Relaxed surfaces of KAlTe2 (Fdd2)

Miller indices refer to the conventional cell with roughly a = 11.4 Å, b = 10.6 Å, c = 9.2 Å. A slab's termination, or an adsorbate's site, needn't be the most stable one. Unless it was free, the lattice is the bulk crystal's, which may come from another functional.

A (010) slab (6 Al, 6 K and 12 Te atoms), relaxed in r2SCAN+rVV10:
24
Lattice="7.3691 0 0 -1.3701 7.2406 0 0 0 29.6482" pbc="T T F"
Te 5.594 3.671 7.471
K 6.66 0.087 7.729
Te 1.917 5.978 8.59
Al 3.591 3.994 8.862
Te 2.741 2.371 10.657
K -0.353 3.84 10.7
Al 2.381 7.2 10.861
Te 4.909 6.571 11.218
Te 1.191 6.462 13.07
Al -1.283 7.175 13.502
K 3.396 3.956 13.638
Te 6.373 2.297 13.875
Te 5.688 5.918 15.773
K 4.081 0.335 16.01
Al -0.598 3.555 16.146
Te 1.876 2.841 16.578
Te 5.594 2.951 18.43
Al 3.066 3.58 18.788
K 0.332 0.22 18.949
Te 2.056 5.991 18.991
Al 4.276 0.374 20.786
Te 2.602 2.358 21.058
K 5.975 3.708 21.919
Te 6.279 0.051 22.178

A (100) slab (6 Al, 6 K and 12 Te atoms), relaxed in r2SCAN+rVV10:
24
Lattice="7.0932 0 0 -0.8608 7.0407 0 0 0 30.7288" pbc="T T F"
Te 2.588 5.881 7.596
K 6.116 6.4 7.919
Te 5.582 2.765 8.756
Al 3.276 3.911 8.887
Te 1.995 2.9 10.851
Al 6.536 3.452 11.095
K 2.377 6.763 11.055
Te 5.75 5.913 11.49
Te 5.979 2.317 13.387
Al 6.038 6.957 13.9
K 2.685 3.201 14.105
Te 1.456 6.432 14.459
Te 5.003 6.432 16.27
K 6.232 3.201 16.624
Al 2.491 6.957 16.828
Te 2.432 2.317 17.342
Te 2.203 5.913 19.238
Al 2.989 3.452 19.633
K 5.923 6.763 19.673
Te 5.542 2.9 19.877
Al -0.271 3.911 21.842
Te 2.036 2.765 21.973
K 2.569 6.4 22.81
Te 6.134 5.881 23.132

A (110) slab (6 Al, 6 K and 12 Te atoms), relaxed in r2SCAN+rVV10 with the first 10 atoms held:
24
Lattice="7.7723 0 0 0 9.4029 0 0 0 27.1129" pbc="T T F"
Te 5.322 8.223 11.578
Te 6.593 3.521 11.658
Te 2.153 1.171 12.249
Al 4.143 0.07 13.556
Al 0.257 2.421 13.556
K 4.143 5.158 13.556
K 0.257 7.508 13.556
Te 6.132 1.171 14.864
Te 1.693 3.521 15.455
Te 2.964 8.223 15.535
Te 3.175 0.044 7.871
Te 5.724 6.068 8.301
K 7.719 9.214 9.046
K 3.692 3.033 9.523
Al 3.839 7.651 9.453
Al 7.275 5.543 10.248
Te 1.972 6.079 10.72
Te 6.314 6.079 16.392
Al 1.01 5.543 16.865
K 4.594 3.033 17.59
Al 4.447 7.651 17.66
K 0.567 9.214 18.067
Te 2.561 6.068 18.812
Te 5.111 0.044 19.242

A (010) slab (8 Al, 8 K and 16 Te atoms), relaxed in r2SCAN+rVV10 with the first 10 atoms held:
32
Lattice="7.3691 0 0 -1.3701 7.2406 0 0 0 34.9594" pbc="T T F"
Te 6.31 2.398 13.901
Te 5.625 6.018 15.747
K 3.976 0.351 16.152
Al -0.64 3.674 16.152
Te 1.868 3.025 16.557
Te 5.553 3.025 18.403
K 0.291 0.351 18.808
Al 3.044 3.674 18.808
Te 1.94 6.018 19.213
Te 2.625 2.398 21.058
Te 5.549 3.779 7.47
K 6.609 0.196 7.726
Te 1.868 6.084 8.605
Al 3.542 4.098 8.856
Te 2.685 2.471 10.641
K -0.409 3.938 10.715
Al 3.71 0.069 10.873
Te 4.873 6.691 11.215
Te 1.161 6.596 13.099
Al 0.047 0.059 13.496
K 3.358 4.064 13.6
K -0.326 4.064 21.359
Al 3.732 0.059 21.463
Te 4.846 6.596 21.861
Te 1.189 6.691 23.745
Al 0.025 0.069 24.086
K 3.276 3.938 24.244
Te 6.37 2.471 24.319
Al -0.143 4.098 26.104
Te 5.553 6.084 26.354
K 2.925 0.196 27.234
Te 1.865 3.779 27.49
